Relaxed crystal structures

LiYMgN2 (P3m1), relaxed in r2SCAN:
{"group": "P3m1", "cell": {"a": 3.479, "c": 5.731}, "sites": [["Y", "1a", 0, 0, 0], ["N", "1b", "1/3", "2/3", 0.2214], ["Mg", "1b", "1/3", "2/3", 0.5929], ["N", "1c", "2/3", "1/3", 0.7309], ["Li", "1c", "2/3", "1/3", 0.3423]]}

K2LiYH6 (Fm-3m), relaxed in r2SCAN:
{"group": "Fm-3m", "cell": {"a": 8.538}, "sites": [["Y", "4a", 0, 0, 0], ["Li", "4b", 0.5, 0.5, 0.5], ["K", "8c", 0.25, 0.25, 0.25], ["H", "24e", 0.2529, 0, 0]]}

Y2NH3 (I-42d), relaxed in r2SCAN:
{"group": "I-42d", "cell": {"a": 5.393, "c": 10.593}, "sites": [["Y", "8d", 0.2176, 0.25, 0.125], ["N", "4a", 0, 0, 0], ["H", "4b", 0, 0, 0.5], ["H", "8c", 0, 0, 0.2594]]}

LiCaYMg3N4 (P1), relaxed in r2SCAN:
{"group": "P1", "cell": {"a": 6.069, "b": 7.031, "c": 5.89, "alpha": 89.91, "beta": 90.07, "gamma": 90.03}, "sites": [["Y", "1a", 0, 0.125, 0], ["Y", "1a", 0.498, 0.8665, 0.0295], ["Ca", "1a", -0.0062, 0.6201, 0.0469], ["Ca", "1a", 0.4988, 0.3732, 0.0252], ["N", "1a", 0.333, 0.1171, 0.2579], ["N", "1a", 0.3272, 0.6292, 0.2888], ["N", "1a", 0.8279, 0.881, 0.2793], ["N", "1a", 0.8386, 0.3606, 0.2852], ["N", "1a", 0.6777, 0.1161, 0.7673], ["N", "1a", 0.6538, 0.6265, 0.7833], ["N", "1a", 0.1647, 0.873, 0.7695], ["N", "1a", 0.157, 0.3701, 0.7625], ["Li", "1a", 0.3438, 0.1236, 0.6802], ["Mg", "1a", 0.3314, 0.6198, 0.6565], ["Mg", "1a", 0.8237, 0.8535, 0.6498], ["Mg", "1a", 0.8236, 0.3916, 0.6518], ["Mg", "1a", 0.6591, 0.1242, 0.395], ["Li", "1a", 0.6552, 0.6175, 0.3712], ["Mg", "1a", 0.1675, 0.8876, 0.3988], ["Mg", "1a", 0.1716, 0.3561, 0.3949]]}

LiCaYMg3N4 (Pc), relaxed in r2SCAN:
{"group": "Pc", "cell": {"a": 5.901, "b": 7.011, "c": 6.074, "beta": 89.79}, "sites": [["Y", "2a", 0.99, 0.118, 0], ["Ca", "2a", 0.0222, 0.6258, -0.0059], ["N", "2a", 0.2548, 0.1187, 0.3255], ["N", "2a", 0.2884, 0.6278, 0.3255], ["N", "2a", 0.7671, 0.122, 0.6711], ["N", "2a", 0.7577, 0.6288, 0.6494], ["Li", "2a", 0.662, 0.134, 0.3354], ["Mg", "2a", 0.6554, 0.6178, 0.318], ["Mg", "2a", 0.3948, 0.1139, 0.6569], ["Mg", "2a", 0.3844, 0.6391, 0.6612]]}

Li2YSiN3 (C2/m), relaxed in r2SCAN:
{"group": "C2/m", "cell": {"a": 6.008, "b": 9.75, "c": 5.41, "beta": 97.18}, "sites": [["Y", "4h", 0, 0.1866, 0.5], ["Li", "4g", 0, 0.2798, 0], ["Li", "4i", 0.5942, 0, 0.3361], ["Si", "4i", 0.1812, 0, 0.1326], ["N", "4i", 0.8907, 0, 0.1953], ["N", "8j", 0.3082, 0.1453, 0.2649]]}

Y2NF3 (I-42d), relaxed in r2SCAN0:
{"group": "I-42d", "cell": {"a": 5.49, "c": 10.751}, "sites": [["Y", "8d", 0.2086, 0.25, 0.125], ["N", "4a", 0, 0, 0], ["F", "4b", 0, 0, 0.5], ["F", "8c", 0, 0, 0.2628]]}

Li4YMgN3 (C222), relaxed in r2SCAN:
{"group": "C222", "cell": {"a": 5.163, "b": 15.547, "c": 5.138}, "sites": [["Y", "4g", 0, 0.3351, 0], ["Mg", "2a", 0, 0, 0], ["Mg", "2c", 0.5, 0, 0.5], ["N", "8l", 0.25, 0.0776, 0.243], ["N", "4k", 0.25, 0.25, 0.7533], ["Li", "4h", 0, 0.1566, 0.5], ["Li", "2b", 0, 0.5, 0], ["Li", "2d", 0, 0, 0.5], ["Li", "4g", 0, 0.1576, 0], ["Li", "4h", 0, 0.3167, 0.5]]}

Y3AlSi5ON10 (P2), relaxed in r2SCAN0:
{"group": "P2", "cell": {"a": 9.921, "b": 4.85, "c": 9.873, "beta": 89.65}, "sites": [["Y", "1a", 0, -0.0183, 0], ["Y", "1d", 0.5, 0, 0.5], ["Y", "2e", 0.6957, 0.0103, 0.1809], ["Y", "2e", 0.811, 0.0113, 0.6933], ["Si", "2e", 0.1194, 0.0729, 0.6147], ["Si", "2e", 0.3856, 0.0678, 0.119], ["Al", "2e", 0.2167, 0.5553, 0.0725], ["Si", "2e", 0.9292, 0.5645, 0.2192], ["Si", "2e", 0.7121, 0.5643, 0.4306], ["Si", "2e", 0.5675, 0.5645, 0.7136], ["N", "2e", 0.2333, 0.178, 0.0663], ["N", "2e", 0.9289, 0.2084, 0.2349], ["N", "2e", 0.7315, 0.2106, 0.4355], ["N", "2e", 0.568, 0.2106, 0.7301], ["N", "2e", 0.0857, 0.6838, 0.1898], ["N", "2e", 0.8274, 0.6825, 0.0942], ["N", "2e", 0.5899, 0.6823, 0.3229], ["N", "2e", 0.6729, 0.6861, 0.5868], ["N", "2e", 0.1429, 0.7244, 0.6349], ["N", "2e", 0.3706, 0.7234, 0.1442], ["O", "1c", 0.5, 0.1239, 0], ["O", "1b", 0, 0.1139, 0.5]]}

SrY3Si8CN13 (P3), relaxed in r2SCAN0:
{"group": "P3", "cell": {"a": 5.952, "c": 9.798}, "sites": [["Sr", "1a", 0, 0, 0], ["Y", "1a", 0, 0, 0.3555], ["Y", "1b", "1/3", "2/3", 0.5037], ["Y", "1b", "1/3", "2/3", 0.8631], ["Si", "1c", "2/3", "1/3", 0.429], ["Si", "1c", "2/3", "1/3", 0.9365], ["Si", "3d", 0.0073, 0.5129, 0.1697], ["Si", "3d", 0.3251, 0.1898, 0.6656], ["C", "1c", "2/3", "1/3", 0.2418], ["N", "1c", "2/3", "1/3", 0.7432], ["N", "3d", 0.1298, 0.316, 0.7093], ["N", "3d", 0.1684, 0.356, 0.2208], ["N", "3d", 0.3769, 0.2811, 0.4976], ["N", "3d", 0.4827, 0.4572, 0.9933]]}

CaY3Si8CN13 (P3), relaxed in r2SCAN:
{"group": "P3", "cell": {"a": 5.949, "c": 9.864}, "sites": [["Ca", "1a", 0, 0, 0.0188], ["Y", "1a", 0, 0, 0.3564], ["Y", "1b", "1/3", "2/3", 0.5126], ["Y", "1b", "1/3", "2/3", 0.8673], ["Si", "1c", "2/3", "1/3", 0.429], ["Si", "1c", "2/3", "1/3", 0.9355], ["Si", "3d", 0.0056, 0.5209, 0.1682], ["Si", "3d", 0.3247, 0.1894, 0.6665], ["C", "1c", "2/3", "1/3", 0.242], ["N", "1c", "2/3", "1/3", 0.7433], ["N", "3d", 0.1314, 0.3197, 0.7096], ["N", "3d", 0.1585, 0.3525, 0.2171], ["N", "3d", 0.3752, 0.2799, 0.4981], ["N", "3d", 0.4508, 0.4207, 0.9932]]}

BaY3Si8CN13 (P3), relaxed in r2SCAN0:
{"group": "P3", "cell": {"a": 5.968, "c": 9.836}, "sites": [["Ba", "1a", 0, 0, -0.0128], ["Y", "1a", 0, 0, 0.3629], ["Y", "1b", "1/3", "2/3", 0.5109], ["Y", "1b", "1/3", "2/3", 0.8592], ["Si", "1c", "2/3", "1/3", 0.4312], ["Si", "1c", "2/3", "1/3", 0.9363], ["Si", "3d", 0.0146, 0.5123, 0.1723], ["Si", "3d", 0.3312, 0.189, 0.6644], ["N", "1c", "2/3", "1/3", 0.2447], ["C", "1c", "2/3", "1/3", 0.7442], ["N", "3d", 0.1359, 0.3174, 0.7047], ["N", "3d", 0.1726, 0.3575, 0.227], ["N", "3d", 0.3745, 0.275, 0.4919], ["N", "3d", 0.5024, 0.4771, 1.0009]]}

SrY3Si8CN13 (P3), relaxed in r2SCAN:
{"group": "P3", "cell": {"a": 5.971, "c": 9.87}, "sites": [["Sr", "1a", 0, 0, -0.0026], ["Y", "1a", 0, 0, 0.3626], ["Y", "1b", "1/3", "2/3", 0.5134], ["Y", "1b", "1/3", "2/3", 0.8602], ["Si", "1c", "2/3", "1/3", 0.4307], ["Si", "1c", "2/3", "1/3", 0.9342], ["Si", "3d", 0.0138, 0.5187, 0.1703], ["Si", "3d", 0.331, 0.1889, 0.6651], ["N", "1c", "2/3", "1/3", 0.2438], ["C", "1c", "2/3", "1/3", 0.7433], ["N", "3d", 0.1362, 0.3183, 0.7057], ["N", "3d", 0.1643, 0.3546, 0.2237], ["N", "3d", 0.3734, 0.2755, 0.4917], ["N", "3d", 0.4793, 0.4528, 0.9993]]}
